Relaxed surfaces of AgBeZnAlSe4 (I-4)

Miller indices refer to the conventional cell with roughly a = 5.7 Å, c = 10.8 Å. A slab's termination, or an adsorbate's site, needn't be the most stable one. Unless it was free, the lattice is the bulk crystal's, which may come from another functional.

A (102) slab (6 Ag, 6 Al, 6 Be, 24 Se and 6 Zn atoms), relaxed in r2SCAN with the first 16 atoms held:
48
Lattice="5.6892 0 0 0 15.7373 0 0 0 24.4851" pbc="T T F"
Se 4.137 13.723 11.13
Se 4.455 1.886 11.179
Be 0 3.755 11.264
Zn 0 7.69 11.264
Ag 0 11.624 11.264
Al 0 15.558 11.264
Se 4.397 5.582 11.39
Se 4.079 9.567 11.359
Se 1.293 3.797 13.095
Se 1.61 7.698 13.144
Ag 2.845 1.699 13.23
Al 2.845 5.633 13.23
Be 2.845 9.567 13.23
Zn 2.845 13.501 13.23
Se 1.234 15.379 13.324
Se 1.552 11.394 13.355
Se 4.617 6.07 6.89
Se 3.968 2.252 7.093
Se 3.99 13.602 7.303
Se 4.266 9.619 7.407
Ag 5.206 0.079 7.738
Al 5.192 4.042 7.899
Be 5.389 7.829 7.851
Zn 5.287 11.78 7.972
Ag 3.128 5.75 9.027
Zn 2.868 1.797 9.217
Se 1.361 7.786 9.218
Se 1.64 11.783 9.233
Be 2.924 13.694 9.19
Al 2.818 9.713 9.308
Se 1.292 3.816 9.433
Se 1.528 15.498 9.38
Se 4.201 9.533 15.023
Se 4.454 13.501 15.142
Zn 5.649 3.686 15.184
Se 4.127 5.587 15.243
Be 0.046 15.322 15.244
Se 4.472 1.522 15.28
Al 0.023 11.429 15.263
Ag 0.311 7.572 15.507
Al 2.43 1.647 16.391
Be 2.506 5.558 16.682
Zn 2.417 9.282 16.681
Ag 2.441 13.215 16.738
Se 1.476 3.673 17.134
Se 1.257 15.525 17.082
Se 1.074 11.155 17.356
Se 1.725 7.237 17.666

A (100) slab (4 Ag, 4 Al, 4 Be, 16 Se and 4 Zn atoms), relaxed in r2SCAN:
32
Lattice="5.6892 0 0 0 10.8717 0 0 0 25.5188" pbc="T T F"
Se 4.042 9.494 6.96
Se 1.467 1.28 7.123
Be 2.828 10.771 8.14
Zn 5.358 8.805 8.66
Al 0.362 2.036 8.92
Ag 2.815 5.448 8.94
Se 3.937 1.423 9.674
Se 1.685 9.494 9.753
Se 1.136 4.009 10.09
Se 4.501 6.862 10.107
Ag 5.677 0.109 11.077
Al 2.828 8.12 11.332
Zn 2.875 2.776 11.426
Be 5.656 5.43 11.409
Se 1.332 6.747 12.617
Se 4.409 4.143 12.742
Se 4.125 9.579 12.777
Se 1.512 1.311 12.902
Zn 5.658 8.212 14.093
Be 2.878 10.866 14.11
Al 0.017 2.684 14.187
Ag 2.857 5.545 14.442
Se 4.033 1.426 15.412
Se 1.708 9.445 15.429
Se 1.159 4.058 15.766
Se 4.597 6.859 15.844
Ag 0.029 0.012 16.578
Al 2.483 7.472 16.599
Zn 3.176 3.369 16.859
Be 0.017 5.335 17.379
Se 1.377 6.716 18.396
Se 4.491 4.058 18.559

A (103) slab (4 Ag, 4 Al, 4 Be, 16 Se and 4 Zn atoms), relaxed in r2SCAN with the first 12 atoms held:
32
Lattice="5.6892 0 0 -2.8446 10.118 0 0 0 26.35" pbc="T T F"
Se 4.455 1.103 11.062
Be 0 2.92 11.509
Se -1.293 4.688 11.987
Zn 0 6.78 12.273
Se -1.61 8.603 12.73
Ag 2.845 0.521 13.037
Se 1.293 2.606 13.313
Al 2.845 4.381 13.801
Se 1.61 6.423 14.119
Be 2.845 8.24 14.565
Se 1.552 10.008 15.043
Zn 0 1.981 15.329
Se 4.031 2.13 7.155
Se -1.052 6.009 7.709
Al -0.526 3.779 8.236
Se -1.391 9.443 8.816
Be -0.276 7.586 8.933
Zn 2.856 1.364 9.067
Se 1.284 3.316 9.737
Ag 3.058 5.311 9.665
Se 1.383 7.332 10.309
Al 2.87 9.225 10.706
Se 4.156 3.897 15.789
Ag 0.315 5.817 16.367
Se -1.507 7.868 16.355
Al 0.025 9.684 16.884
Se 1.66 1.687 17.199
Be 2.582 3.708 17.247
Zn 2.368 7.299 17.903
Ag -0.114 0.57 18.521
Se 1.685 5.116 18.502
Se 0.978 9.008 18.96

A (110) slab (3 Ag, 3 Al, 3 Be, 12 Se and 3 Zn atoms), relaxed in r2SCAN with the first 8 atoms held:
24
Lattice="6.7625 0 0 -1.9763 6.4673 0 0 0 24.7228" pbc="T T F"
Se 3.456 2.396 11.223
Al 3.381 0 11.447
Zn -0.988 3.234 11.447
Se -0.865 5.696 11.672
Se 2.636 5.836 13.418
Be 0 0 13.459
Se -0.024 2.241 13.5
Ag 2.393 3.234 13.459
Se -0.791 5.588 6.824
Se 3.416 2.586 7.478
Zn 3.045 0.188 7.927
Al 5.502 3.63 8.028
Ag -1.704 6.185 9.234
Se 0.25 2.465 9.398
Be 2.387 3.222 9.422
Se 2.45 5.484 9.482
Se -0.868 5.616 15.155
Al -0.988 3.238 15.544
Se 3.502 2.444 15.697
Zn 1.438 6.425 15.664
Be 2.093 3.549 16.958
Ag 6.418 0.221 17.059
Se 0.191 2.693 17.478
Se 2.286 5.516 17.673
